Relaxed structures from a DFT study of interstitial O near the interface of amorphous Al2O3 on amorphous InGaZn4O7

They can include metastable forms and reference structures, such as a clean host or a free molecule. Learned potentials proposed many of the starting structures, and made any amorphous part.

A periodic cell (Al52Ga11In11O156Zn44, charge -1, net moment 1 μB), relaxed in r2SCAN:
274
Lattice="11 0 0 0 11 0 0 0 25.5228" pbc="T T T"
Al 3.607 1.341 0.031
Zn 3.545 4.39 0.059
Zn 0.532 1.31 0.181
O 5.507 3.904 0.174
O 8.547 7.728 0.153
Al 10.663 4.568 0.347
Zn 2.198 6.977 0.423
Zn 5.062 8.612 0.373
Ga 6.623 0.469 0.51
Zn 10.488 7.889 0.469
O 6.989 9.702 0.57
In 7.518 5.764 0.675
O 3.185 8.842 0.797
Zn 8.6 2.252 1.437
O 2.964 5.588 1.448
O 5.961 7.178 1.401
O 3.94 1.856 1.686
O 10.411 1.507 1.796
O 6.84 1.329 2.111
O 7.739 3.911 2.062
O 10.848 4.453 2.127
O 0.876 7.581 2.103
In 7.734 8.4 2.107
In 5.679 3.172 2.297
Zn 4.443 6.494 2.397
O 8.566 6.501 2.498
Zn 1.343 5.662 2.621
Zn 2.381 8.89 2.668
Zn 10.731 10.855 2.782
O 9.55 9.306 2.92
O 1.678 10.675 2.996
Ga 3.045 0.951 3.051
Zn 0.33 2.733 3.131
O 4.844 4.856 3.337
In 8.94 4.775 3.624
Zn 10.542 7.703 3.583
O 3.8 7.884 3.647
O 6.96 9.55 3.624
Zn 6.291 0.588 3.838
O 2.159 2.431 3.793
O 4.387 10.955 3.804
O 5.46 2.489 4.389
Zn 5.293 8.916 4.45
O 1.922 5.448 4.484
O 10.159 3.265 4.613
Ga 8.653 9.998 4.571
In 3.401 3.829 4.743
O 10.294 0.132 4.754
Zn 5.761 5.739 4.815
O 9.95 6.325 4.949
O 0.969 8.396 4.87
Zn 2.611 7.272 5.119
O 7.692 0.453 5.264
O 7.565 4.974 5.258
Zn 1.013 10.338 5.26
O 6.397 7.365 5.557
Zn 4.306 0.511 5.684
Zn 9.456 1.606 5.846
In 0.331 4.761 5.788
O 8.95 8.644 5.78
Ga 8.178 6.829 5.889
O 4.684 4.678 6.105
O 2.457 0.253 6.187
In 6.455 3.228 6.181
O 5.18 9.8 6.176
O 1.951 3.578 6.648
In 10.767 7.964 6.621
O 3.345 7.784 6.833
Zn 6.716 10.931 6.906
O 5.346 1.493 7.025
Zn 1.537 1.679 7.029
O 8.085 2.239 7.165
O 9.938 4.423 7.244
Zn 5.423 8.212 7.235
O 0.744 6.287 7.419
Zn 2.819 9.623 7.423
O 10.714 1.46 7.541
O 0.789 9.533 7.459
O 8.76 6.952 7.725
Zn 4.765 5.162 7.972
O 6.333 4.077 8.2
Zn 2.458 6.831 8.237
Zn 9.64 2.902 8.419
O 6.794 9.719 8.425
Ga 2.038 3.863 8.52
O 5.66 6.816 8.533
Zn 4.237 1.183 8.569
Zn 0.056 10.879 8.629
Zn 10.308 5.62 8.784
O 2.584 2.128 8.908
Zn 6.991 2.38 8.851
Zn 7.369 5.675 8.855
O 3.871 10.299 8.926
O 3.213 5.134 9.125
In 8.349 8.548 9.114
O 0.535 4.058 9.516
O 8.771 4.536 9.507
O 9.548 10.142 9.704
O 5.674 1.414 9.949
O 2.454 7.72 9.89
O 8.599 2.066 10.076
Zn 5.726 10.26 10.079
O 10.494 7.018 10.168
O 1.179 10.977 10.251
O 7.556 7.157 10.436
Zn 5.552 7.317 10.4
In 2.863 9.627 10.697
Ga 8.592 0.395 10.818
In 2.127 1.729 10.972
Ga 1.107 7.231 11.008
Ga 8.442 3.688 11.161
Zn 3.491 5.128 11.199
O 4.794 8.88 11.263
Ga 5.4 2.475 11.413
O 6.606 3.884 11.397
Zn 0.426 4.426 11.418
Zn 10.803 9.98 11.391
O 7.196 10.406 11.365
O 3.708 3.207 11.571
Zn 9.047 6.908 11.667
O 3.459 0.338 11.834
O 9.632 4.949 11.927
O 4.962 6.16 11.935
O 1.186 8.781 12.01
O 1.742 5.79 12.076
O 9.802 0.413 12.197
O 0.73 2.669 12.2
O 9.414 8.609 12.62
Zn 6.479 5.319 12.778
O 8.459 2.624 12.9
Zn 4.739 7.856 12.974
Zn 7.759 9.557 13.001
O 5.625 1.618 13.149
Ga 10.19 1.976 13.142
Al 4.103 0.544 13.432
O 7.987 6.228 13.645
Zn 0.026 8.566 13.665
Zn 9.658 5.306 13.85
O 3.026 7.54 13.89
Zn 4.294 3.275 14.025
Al 2.019 6.079 14.01
Ga 7.103 2.422 14.116
O 6.334 8.325 14.106
Zn 1.565 2.696 14.154
O 2.717 4.435 14.249
O 3.186 1.67 14.325
O 6.174 4.07 14.336
O 0.241 6.674 14.261
O 4.225 9.993 14.339
O 10.523 3.739 14.417
O 0.191 1.259 14.452
O 7.227 10.622 14.601
O 1.237 9.623 14.817
Al 2.861 8.928 14.945
Al 7.554 7.315 14.982
Al 5.791 9.763 15.244
Al 0.371 10.989 15.559
O 7.79 1.885 15.768
O 9.014 7.833 15.861
Al 8.132 0.178 15.973
O 4.348 5.691 16.017
O 1.853 6.021 16.027
O 9.718 10.421 15.967
Al 10.754 3.77 16.129
Al 5.89 4.77 16.053
Al 0.217 6.705 16.081
O 4.581 3.247 16.153
Al 2.971 4.423 16.152
O 1.488 3.255 16.276
O 6.816 6.369 16.251
O 5.324 0.164 16.549
O 10.11 5.425 16.612
O 3.178 8.435 16.597
O 6.336 8.896 16.7
O 7.392 4.15 16.977
Al 9.724 8.962 16.974
O 0.919 0.511 17.068
Al 4.824 1.782 17.095
O 0.329 8.199 17.075
O 9.844 2.853 17.255
Al 3.479 6.486 17.398
Al 1.608 1.987 17.536
Al 7.949 2.529 17.526
Al 8.526 5.384 17.534
O 7.729 0.005 17.722
Al 6.398 7.457 17.799
Al 1.921 8.664 17.838
O 3.279 1.531 17.945
O 3.067 4.713 17.945
Al 6.066 10.245 17.974
O 6.153 2.328 18.2
O 4.995 6.564 18.441
O 7.758 6.601 18.584
O 2.4 7.197 18.628
O 9.472 9.425 18.675
O 1.079 2.923 18.937
O 2.215 10.036 18.861
O 8.764 1.896 19.103
Al 10.179 3.069 19.108
O 9.15 4.572 19.09
O 5.974 8.822 19.082
Al 8.925 0.133 19.24
O 5.08 0.132 19.331
Al 3.321 0.35 19.268
Al 2.494 4.173 19.496
Al 5.724 3.081 19.717
O 6.432 4.677 20.049
O 3.926 3.081 20.111
O 1.113 5.289 20.07
Al 5.17 5.918 20.074
Al 9.993 8.494 20.067
Al 8.166 5.616 20.153
O 0.719 8.408 20.158
O 10.665 0.252 20.268
Al 2.007 6.955 20.338
Al 1.171 10.142 20.437
O 9.338 6.977 20.469
O 3.55 5.56 20.637
Al 5.026 8.628 20.567
O 7.745 10.792 20.558
O 2.436 0.419 20.809
Al 6.097 0.329 20.87
O 10.505 3.029 20.948
O 3.298 8.319 20.983
O 5.899 2.056 21.149
O 5.841 7.141 21.184
Al 0.543 4.364 21.429
O 9.509 9.177 21.645
Al 10.726 1.428 21.675
O 5.281 9.969 21.66
Al 4.253 2.61 21.851
O 2.159 3.757 22.042
O 8.35 5.537 22.022
O 1.816 6.631 22.146
Al 9.019 7.285 22.192
Al 8.394 10.47 22.23
O 0.933 10.062 22.376
O 9.217 1.118 22.527
Al 3.265 5.319 22.512
Al 2.333 0.309 22.605
O 3.951 1.132 22.78
O 4.696 4.067 22.811
Al 2.963 8.051 22.76
O 1.049 1.612 22.939
O 6.821 0.305 22.988
O 10.761 4.811 22.968
O 7.617 7.934 22.994
Al 5.962 7.203 23.078
O 4.199 6.806 23.158
Al 8.928 4.573 23.347
O 10.426 7.484 23.276
O 7.528 3.363 23.394
Al 10.603 9.296 23.391
Al 5.054 10.54 23.389
O 3.246 9.822 23.487
Al 7.879 1.645 23.555
Al 0.808 6.348 23.674
Al 1.633 3.259 23.778
O 8.951 9.935 23.898
Al 6.018 4.205 24
O 2.258 5.078 24.09
O 5.735 8.847 24.088
O 6.533 5.863 24.19
O 1.933 7.845 24.243
Al 7.688 8.868 24.556
O 3.023 2.738 24.749
Al 2.107 9.552 25.019
O 5.03 0.391 25.079
O 0.385 3.151 25.105
O 9.053 4.711 25.125
O 0.283 9.517 25.102
O 7.994 1.45 25.275
O 2.16 0.318 25.449
O 0.317 6.139 25.434

A periodic cell (Al52Ga11In11O156Zn44, charge -1, net moment 1 μB), relaxed in r2SCAN:
274
Lattice="11 0 0 0 11 0 0 0 25.5228" pbc="T T T"
Al 3.619 1.332 0.065
Zn 3.567 4.374 0.072
Zn 0.554 1.329 0.18
O 5.518 3.887 0.169
O 8.558 7.735 0.16
Al 10.65 4.571 0.332
Zn 2.238 6.946 0.387
Zn 5.073 8.578 0.377
Ga 6.632 0.462 0.504
Zn 10.504 7.886 0.479
O 6.991 9.69 0.576
In 7.526 5.781 0.662
O 3.199 8.817 0.797
Zn 8.609 2.239 1.419
O 5.965 7.163 1.434
O 2.99 5.585 1.452
O 3.992 1.825 1.717
O 10.421 1.508 1.797
O 7.763 3.921 2.023
O 6.885 1.3 2.104
O 10.811 4.454 2.11
O 0.88 7.574 2.102
In 7.743 8.416 2.125
In 5.727 3.152 2.308
Zn 4.478 6.42 2.457
O 8.57 6.522 2.496
Zn 1.337 5.645 2.582
Zn 2.432 8.797 2.678
Zn 10.764 10.842 2.72
O 9.591 9.29 2.935
O 1.732 10.608 3.007
Ga 3.076 0.949 3.095
Zn 0.306 2.769 3.139
O 4.831 4.758 3.391
In 8.894 4.796 3.605
Zn 10.601 7.693 3.615
O 2.112 2.416 3.736
O 3.837 7.839 3.692
O 7.005 9.584 3.663
O 4.434 0.037 3.914
Zn 6.379 0.597 3.893
O 5.859 2.495 4.376
O 1.831 5.409 4.437
Zn 5.3 8.945 4.464
Ga 8.735 10.009 4.579
O 10.389 0.122 4.721
O 10.154 3.359 4.665
In 3.334 3.81 4.827
Zn 5.712 5.711 4.919
O 1.018 8.294 4.936
O 9.883 6.331 4.978
Zn 1.145 10.249 5.014
Zn 2.813 7.051 5.243
O 7.55 5.019 5.279
O 7.82 0.427 5.379
O 6.387 7.404 5.575
Zn 4.333 0.523 5.849
In 0.253 4.875 5.751
O 8.981 8.678 5.832
Zn 9.627 1.536 5.904
Ga 8.152 6.904 5.911
O 4.149 5.326 6.004
In 6.766 3.106 6.108
O 5.173 9.805 6.199
O 2.375 10.998 6.233
O 3.61 2.279 6.256
In 10.802 8.01 6.667
Zn 1.755 1.705 6.832
O 1.564 3.654 6.764
Zn 6.838 10.685 6.916
O 3.308 7.813 6.961
O 5.82 1.364 7.215
O 8.472 2.504 7.163
Zn 5.365 8.171 7.283
O 10.938 1.452 7.539
O 0.557 6.187 7.455
Zn 2.747 9.588 7.555
O 8.744 6.889 7.733
Zn 4.651 5.136 7.857
O 0.793 9.268 7.889
O 6.242 4.043 7.958
Zn 2.337 6.814 8.277
O 6.789 9.511 8.445
Zn 4.312 1.291 8.507
Zn 9.851 2.847 8.56
Ga 1.944 3.825 8.567
O 5.612 6.718 8.554
Zn 7.013 2.359 8.728
Zn 0.128 10.884 8.652
Zn 7.284 5.63 8.763
Zn 10.225 5.732 8.946
O 3.899 10.383 8.948
O 2.644 2.174 8.986
O 3.12 5.111 9.125
In 8.431 8.492 9.205
O 8.751 4.501 9.322
O 0.362 3.991 9.474
O 9.536 10.192 9.698
O 5.712 1.454 9.953
O 8.592 2.07 10.038
O 2.466 7.681 9.957
Zn 5.71 10.265 10.042
O 1.206 0.007 10.304
O 10.434 7.156 10.261
Zn 5.547 7.302 10.392
O 7.541 7.097 10.457
In 2.876 9.634 10.699
Ga 8.567 0.41 10.815
In 2.197 1.729 11.017
Ga 8.426 3.713 11.062
Ga 1.08 7.287 11.062
Zn 3.473 5.158 11.17
O 6.61 3.939 11.322
O 4.797 8.869 11.253
O 7.176 10.403 11.339
Ga 5.437 2.497 11.407
Zn 0.415 4.412 11.42
Zn 10.809 10.038 11.403
O 3.754 3.246 11.658
O 3.509 0.33 11.85
O 9.604 4.951 11.843
Zn 8.979 6.954 11.758
O 4.937 6.161 11.945
O 1.694 5.787 12.063
O 1.178 8.835 12.05
O 9.77 0.447 12.197
O 0.746 2.674 12.194
Zn 6.473 5.329 12.748
O 9.381 8.657 12.668
O 8.445 2.664 12.869
Zn 4.724 7.859 12.967
Zn 7.722 9.596 13
O 5.655 1.629 13.141
Ga 10.175 2.008 13.136
Al 4.141 0.552 13.445
O 7.995 6.237 13.62
Zn 0.001 8.597 13.685
Zn 9.652 5.286 13.796
Zn 4.274 3.317 13.935
O 3.002 7.544 13.878
Al 1.992 6.086 14.012
Ga 7.108 2.45 14.107
O 6.325 8.321 14.108
Zn 1.573 2.676 14.16
O 2.692 4.444 14.241
O 0.21 6.679 14.238
O 3.21 1.683 14.32
O 6.165 4.093 14.31
O 4.221 9.992 14.346
O 0.185 1.259 14.432
O 10.502 3.734 14.398
O 7.202 10.628 14.606
O 1.228 9.63 14.839
Al 2.85 8.929 14.941
Al 7.559 7.319 14.971
Al 5.78 9.755 15.252
Al 0.357 0.002 15.558
O 7.789 1.894 15.755
O 9.025 7.827 15.854
Al 8.118 0.186 15.967
Al 5.873 4.773 16.035
O 4.336 5.707 16.001
O 1.821 6.028 16.006
O 9.704 10.425 15.959
O 4.579 3.262 16.136
Al 10.741 3.774 16.114
Al 2.965 4.43 16.132
Al 0.181 6.714 16.061
O 6.82 6.369 16.239
O 1.476 3.259 16.26
O 5.312 0.165 16.552
O 10.09 5.422 16.592
O 3.172 8.427 16.592
O 6.345 8.9 16.704
O 7.377 4.15 16.965
Al 9.717 8.969 16.97
O 0.897 0.528 17.068
Al 4.815 1.794 17.075
O 0.318 8.198 17.075
O 9.837 2.856 17.244
Al 3.476 6.494 17.389
Al 1.601 1.998 17.528
Al 7.942 2.532 17.519
Al 8.508 5.388 17.517
O 7.722 0.019 17.718
Al 6.393 7.46 17.796
Al 1.912 8.661 17.832
O 3.272 1.538 17.932
O 3.055 4.721 17.926
Al 6.061 10.254 17.977
O 6.143 2.33 18.189
O 4.993 6.562 18.431
O 7.753 6.606 18.576
O 2.399 7.198 18.626
O 9.462 9.432 18.67
O 2.209 10.04 18.847
O 1.075 2.935 18.927
O 8.76 1.904 19.1
Al 10.174 3.076 19.1
O 9.144 4.577 19.076
O 5.963 8.825 19.079
Al 8.919 0.141 19.236
O 5.073 0.135 19.336
Al 3.315 0.354 19.255
Al 2.49 4.18 19.479
Al 5.718 3.084 19.707
O 6.429 4.68 20.041
O 3.919 3.09 20.1
O 1.116 5.29 20.069
Al 8.165 5.62 20.142
Al 5.169 5.922 20.068
O 0.715 8.41 20.149
Al 9.989 8.498 20.059
O 10.661 0.253 20.263
Al 2.006 6.956 20.336
Al 1.167 10.143 20.427
O 9.336 6.98 20.46
O 3.55 5.567 20.635
Al 5.018 8.634 20.566
O 7.739 10.796 20.552
O 2.43 0.422 20.799
Al 6.09 0.335 20.878
O 10.509 3.03 20.943
O 3.289 8.327 20.982
O 5.892 2.064 21.142
O 5.836 7.146 21.181
Al 0.551 4.36 21.427
O 9.503 9.177 21.638
Al 10.729 1.428 21.671
O 5.275 9.969 21.664
Al 4.245 2.619 21.843
O 2.166 3.753 22.049
O 8.345 5.543 22.011
O 1.816 6.632 22.146
Al 9.018 7.29 22.184
Al 8.393 10.471 22.224
O 0.933 10.061 22.369
O 9.217 1.119 22.518
Al 3.268 5.324 22.513
Al 2.334 0.309 22.594
O 3.947 1.139 22.771
O 4.694 4.069 22.812
Al 2.957 8.059 22.758
O 1.052 1.608 22.942
O 6.818 0.31 22.975
O 10.762 4.819 22.958
O 7.618 7.931 22.996
Al 5.96 7.208 23.075
O 4.195 6.816 23.157
Al 8.93 4.576 23.328
O 10.424 7.488 23.272
O 7.53 3.367 23.382
Al 10.605 9.299 23.392
Al 5.051 10.543 23.392
Al 7.877 1.649 23.541
O 3.24 9.832 23.494
Al 0.802 6.349 23.668
Al 1.644 3.257 23.784
O 8.951 9.936 23.893
Al 6.021 4.205 23.998
O 2.268 5.077 24.096
O 5.736 8.848 24.092
O 6.519 5.869 24.192
O 1.928 7.85 24.24
Al 7.695 8.866 24.557
O 3.013 2.722 24.782
Al 2.111 9.551 25.036
O 5.037 0.393 25.075
O 0.377 3.156 25.092
O 9.05 4.73 25.101
O 0.285 9.522 25.105
O 7.998 1.444 25.258
O 0.327 6.137 25.431
O 2.171 0.308 25.503

A periodic cell (Al52Ga11In11O156Zn44), relaxed in r2SCAN:
274
Lattice="11 0 0 0 11 0 0 0 25.5228" pbc="T T T"
Al 3.611 1.338 0.036
Zn 3.552 4.389 0.057
Zn 0.534 1.311 0.152
O 5.509 3.906 0.18
O 8.55 7.731 0.158
Al 10.668 4.571 0.352
Zn 2.216 6.957 0.403
Zn 10.496 7.889 0.447
Zn 5.071 8.611 0.371
Ga 6.632 0.474 0.5
O 6.995 9.706 0.574
In 7.528 5.775 0.671
O 3.194 8.833 0.799
Zn 8.602 2.267 1.422
O 5.97 7.184 1.42
O 2.973 5.585 1.458
O 3.95 1.855 1.694
O 10.417 1.516 1.784
O 6.845 1.334 2.104
O 7.744 3.925 2.064
O 10.853 4.459 2.138
O 0.886 7.582 2.116
In 7.743 8.41 2.104
In 5.687 3.18 2.292
Zn 4.451 6.487 2.401
O 8.585 6.518 2.514
Zn 1.352 5.667 2.627
Zn 2.395 8.874 2.648
Zn 10.712 10.856 2.733
O 9.559 9.303 2.929
Ga 3.051 0.958 3.046
O 1.681 10.666 3.021
Zn 0.325 2.736 3.128
O 4.84 4.853 3.362
In 8.943 4.782 3.624
Zn 10.547 7.689 3.576
O 6.973 9.564 3.635
O 3.812 7.882 3.664
Zn 6.299 0.588 3.825
O 2.156 2.421 3.808
O 4.382 10.96 3.829
O 5.495 2.475 4.38
Zn 5.318 8.898 4.443
O 1.915 5.461 4.505
O 10.15 3.262 4.619
Ga 8.678 10.003 4.573
O 10.314 0.138 4.733
In 3.381 3.842 4.751
Zn 5.76 5.745 4.833
O 0.986 8.412 4.888
O 9.946 6.343 4.973
Zn 2.622 7.284 5.136
Zn 1.086 10.372 5.092
O 7.719 0.473 5.252
O 7.564 4.98 5.264
O 6.391 7.372 5.591
Zn 4.289 0.488 5.7
Zn 9.468 1.609 5.824
In 0.314 4.763 5.807
O 8.945 8.667 5.811
Ga 8.184 6.839 5.901
O 4.697 4.651 6.116
O 2.433 0.222 6.2
In 6.462 3.218 6.156
O 5.228 9.816 6.162
O 1.95 3.572 6.646
In 10.779 8 6.616
O 3.39 7.815 6.861
Zn 6.753 10.997 6.914
O 5.31 1.496 7.022
Zn 1.52 1.677 7.016
O 8.035 2.162 7.185
O 9.966 4.421 7.285
Zn 5.438 8.279 7.274
O 0.774 6.32 7.413
O 10.691 1.459 7.526
Zn 2.745 9.626 7.471
O 0.789 9.462 7.614
O 8.742 6.952 7.739
Zn 4.782 5.159 7.968
O 6.381 4.101 8.186
Zn 2.469 6.841 8.246
Zn 9.608 2.906 8.392
O 6.742 9.67 8.389
Ga 2.042 3.857 8.521
O 5.661 6.825 8.517
Zn 4.216 1.174 8.579
Zn 0.043 10.898 8.639
Zn 10.337 5.618 8.772
O 2.559 2.109 8.896
Zn 6.969 2.389 8.868
Zn 7.39 5.705 8.854
O 3.872 10.281 8.931
O 3.232 5.128 9.105
In 8.349 8.558 9.116
O 0.561 4.075 9.541
O 8.765 4.55 9.526
O 9.52 10.164 9.689
O 5.666 1.414 9.946
O 2.486 7.691 9.918
O 8.599 2.08 10.062
Zn 5.704 10.255 10.083
O 10.489 6.991 10.173
O 1.166 10.98 10.264
O 7.548 7.156 10.424
Zn 5.537 7.308 10.4
In 2.847 9.62 10.71
Ga 8.583 0.41 10.817
In 2.114 1.731 10.976
Ga 1.107 7.218 11.009
Ga 8.425 3.677 11.179
Zn 3.479 5.128 11.201
O 4.795 8.878 11.261
O 7.195 10.389 11.331
Ga 5.378 2.474 11.419
O 6.586 3.885 11.381
Zn 0.426 4.421 11.439
Zn 10.785 9.986 11.398
O 3.687 3.204 11.531
Zn 9.03 6.903 11.678
O 3.464 0.336 11.821
O 9.619 4.942 11.923
O 4.958 6.162 11.925
O 1.169 8.776 11.995
O 1.739 5.784 12.08
O 9.784 0.422 12.196
O 0.719 2.663 12.208
O 9.409 8.623 12.588
Zn 6.466 5.311 12.782
O 8.439 2.613 12.887
Zn 4.737 7.854 12.984
Zn 7.746 9.561 12.996
O 5.618 1.615 13.141
Ga 10.178 1.985 13.155
Al 4.101 0.533 13.427
O 7.987 6.241 13.621
Zn 0.014 8.561 13.662
Zn 9.65 5.305 13.856
O 3.018 7.537 13.88
Al 2.013 6.073 14.018
Ga 7.094 2.415 14.121
Zn 4.295 3.263 14.064
O 6.341 8.332 14.094
Zn 1.566 2.682 14.158
O 2.715 4.424 14.241
O 0.224 6.668 14.242
O 3.183 1.657 14.319
O 6.174 4.07 14.334
O 4.224 9.983 14.332
O 0.187 1.247 14.446
O 10.491 3.72 14.41
O 7.222 10.633 14.589
O 1.231 9.615 14.807
Al 2.856 8.921 14.946
Al 7.555 7.317 14.978
Al 5.791 9.768 15.245
Al 0.366 10.978 15.557
O 7.79 1.886 15.764
O 9.032 7.821 15.842
Al 8.13 0.177 15.97
O 4.338 5.688 16.011
O 1.831 6.013 16.001
O 9.711 10.41 15.958
Al 10.744 3.759 16.124
Al 5.887 4.773 16.058
Al 0.197 6.707 16.068
O 4.581 3.243 16.154
Al 2.954 4.428 16.15
O 6.803 6.372 16.235
O 1.48 3.248 16.265
O 5.325 0.161 16.545
O 10.103 5.414 16.596
O 3.176 8.426 16.594
O 6.363 8.899 16.692
O 7.391 4.15 16.978
Al 9.72 8.956 16.973
O 0.915 0.506 17.063
Al 4.824 1.778 17.101
O 0.327 8.194 17.071
O 9.838 2.848 17.256
Al 3.491 6.484 17.405
Al 1.605 1.982 17.533
Al 7.946 2.523 17.531
Al 8.536 5.368 17.543
O 7.731 0.017 17.72
Al 6.405 7.455 17.795
Al 1.918 8.657 17.84
O 3.276 1.529 17.942
O 3.056 4.715 17.937
Al 6.072 10.245 17.974
O 6.152 2.329 18.201
O 5.007 6.551 18.436
O 7.768 6.599 18.572
O 2.406 7.193 18.628
O 9.467 9.424 18.672
O 1.079 2.923 18.93
O 2.216 10.034 18.856
O 8.763 1.898 19.111
Al 10.181 3.065 19.113
O 9.159 4.571 19.096
O 5.967 8.817 19.072
Al 8.928 0.135 19.243
O 5.083 0.132 19.326
Al 3.322 0.347 19.264
Al 2.493 4.171 19.491
Al 5.728 3.084 19.72
O 3.927 3.086 20.108
O 6.439 4.679 20.052
O 1.119 5.286 20.072
Al 5.175 5.918 20.077
Al 9.992 8.495 20.066
Al 8.17 5.617 20.156
O 0.719 8.405 20.151
O 10.666 0.249 20.266
Al 2.011 6.952 20.338
Al 1.173 10.139 20.432
O 9.333 6.981 20.469
O 3.555 5.564 20.639
Al 5.026 8.631 20.566
O 7.745 10.788 20.557
O 2.436 0.421 20.805
Al 6.097 0.332 20.867
O 10.514 3.025 20.952
O 3.297 8.322 20.983
O 5.898 2.057 21.15
O 5.844 7.146 21.183
Al 0.55 4.361 21.432
O 9.515 9.178 21.648
Al 10.731 1.424 21.677
O 5.281 9.973 21.659
Al 4.251 2.615 21.851
O 2.166 3.755 22.05
O 8.356 5.537 22.027
O 1.819 6.632 22.148
Al 9.021 7.285 22.194
Al 8.394 10.469 22.23
O 0.939 10.06 22.372
O 9.219 1.117 22.524
Al 3.271 5.323 22.513
Al 2.337 0.308 22.598
O 3.951 1.136 22.782
O 4.699 4.069 22.816
Al 2.964 8.055 22.759
O 6.824 0.306 22.992
O 1.051 1.606 22.951
O 10.769 4.812 22.972
O 7.62 7.935 22.996
Al 5.965 7.206 23.078
O 4.202 6.812 23.16
Al 8.936 4.573 23.349
O 10.426 7.485 23.284
O 7.533 3.367 23.399
Al 10.605 9.299 23.385
Al 5.057 10.546 23.388
Al 7.882 1.648 23.549
O 3.247 9.828 23.493
Al 0.809 6.348 23.672
Al 1.637 3.261 23.781
O 8.955 9.936 23.9
Al 6.023 4.208 24.003
O 2.266 5.082 24.098
O 5.74 8.851 24.09
O 6.531 5.869 24.2
O 1.934 7.848 24.244
Al 7.691 8.871 24.554
O 3.02 2.734 24.761
Al 2.112 9.553 25.022
O 5.035 0.393 25.082
O 0.388 3.157 25.108
O 9.059 4.715 25.131
O 0.286 9.525 25.103
O 8.004 1.453 25.271
O 0.326 6.142 25.44
O 2.167 0.31 25.488
